Relaxed structures: I41md NbAs(001) on P63mc CdS(11-20)

4 cells of NbAs(001) on 1 of CdS(11-20), with [100] along [0001]; the film is strained by +4.0% and −2.1% in the plane and −0.7% along its normal. The learned potential PET-MAD placed the film on the substrate, for up to three pairs of terminations. DFT then relaxed up to 6 Å on each side of the interface, with the rest of the substrate held and the rest of the film rigid, and the same atoms of each slab alone.

The interface (16 As, 18 Cd, 16 Nb and 18 S atoms), relaxed in r2SCAN+rVV10:
68
Lattice="6.7608 0 0 0 7.1867 0 0 0 43.2" pbc="T T F"
S 0.743 2.268 7.327
S 4.123 4.918 7.331
Cd 3.047 2.802 7.946
Cd 6.428 4.382 7.945
Cd 6.753 1.165 9.449
S 4.187 1.238 9.549
S 0.806 5.948 9.548
Cd 3.371 6.02 9.452
S 0.809 2.373 11.57
Cd 3.357 2.417 11.642
S 4.19 4.813 11.572
Cd 6.738 4.767 11.642
Cd 0.003 1.198 13.667
S 4.223 1.198 13.667
S 0.842 5.989 13.667
Cd 3.383 5.989 13.667
S 0.842 2.396 15.742
Cd 3.383 2.396 15.742
Cd 0.003 4.791 15.742
S 4.223 4.791 15.742
Cd 0.003 1.198 17.817
S 4.223 1.198 17.817
S 0.842 5.989 17.817
Cd 3.383 5.989 17.817
Cd 3.34 2.483 19.799
Cd 6.721 4.702 19.798
S 0.824 2.337 19.933
S 4.204 4.848 19.932
S 4.262 1.283 21.809
S 0.882 5.899 21.81
Cd 0.036 1.078 22.022
Cd 3.417 6.104 22.023
Cd 3.783 2.305 24.05
Cd 0.403 4.876 24.05
S 0.464 2.05 24.349
S 3.844 5.128 24.349
Nb 2.098 1.844 26.322
Nb 5.569 1.846 26.315
Nb 2.189 5.33 26.315
Nb 5.479 5.331 26.323
As 3.832 0.039 27.161
As 0.453 3.624 27.247
As 3.833 3.551 27.247
As 0.452 7.137 27.162
Nb 2.144 3.588 29.212
Nb 5.524 3.587 29.211
Nb 2.143 7.181 29.166
Nb 5.524 7.181 29.166
As 0.453 1.782 30.145
As 3.834 5.393 30.145
As 3.833 1.784 30.15
As 0.453 5.391 30.15
Nb 0.453 3.588 32.075
Nb 3.833 3.588 32.075
Nb 0.453 7.181 32.075
Nb 3.833 7.181 32.075
As 2.144 1.789 33.056
As 5.525 1.789 33.056
As 2.144 5.383 33.056
As 5.525 5.383 33.056
Nb 0.456 1.786 35.076
Nb 3.836 1.786 35.076
Nb 0.456 5.379 35.076
Nb 3.836 5.379 35.076
As 2.144 3.581 35.979
As 5.525 3.581 35.979
As 2.144 7.174 35.979
As 5.525 7.174 35.979

The strained slab of I41md NbAs(001) alone (16 As and 16 Nb atoms), relaxed in r2SCAN+rVV10:
32
Lattice="6.7608 0 0 0 7.1867 0 0 0 22.4" pbc="T T F"
Nb 2.144 1.793 6.459
Nb 5.524 1.794 6.46
Nb 2.144 5.384 6.455
Nb 5.524 5.383 6.456
As 0.454 3.589 6.934
As 3.834 3.589 6.934
As 0.454 7.181 6.905
As 3.834 7.181 6.905
Nb 2.144 3.588 9.022
Nb 5.524 3.588 9.022
Nb 2.144 7.181 9.008
Nb 5.524 7.181 9.008
As 0.454 1.788 9.991
As 3.834 1.788 9.991
As 0.454 5.386 9.99
As 3.834 5.386 9.99
Nb 0.455 3.587 11.924
Nb 3.835 3.587 11.924
Nb 0.455 7.181 11.924
Nb 3.835 7.181 11.924
As 2.146 1.789 12.905
As 5.526 1.789 12.905
As 2.146 5.382 12.905
As 5.526 5.382 12.905
Nb 0.458 1.785 14.924
Nb 3.838 1.785 14.924
Nb 0.458 5.379 14.924
Nb 3.838 5.379 14.924
As 2.146 3.581 15.828
As 5.526 3.581 15.828
As 2.146 7.174 15.828
As 5.526 7.174 15.828
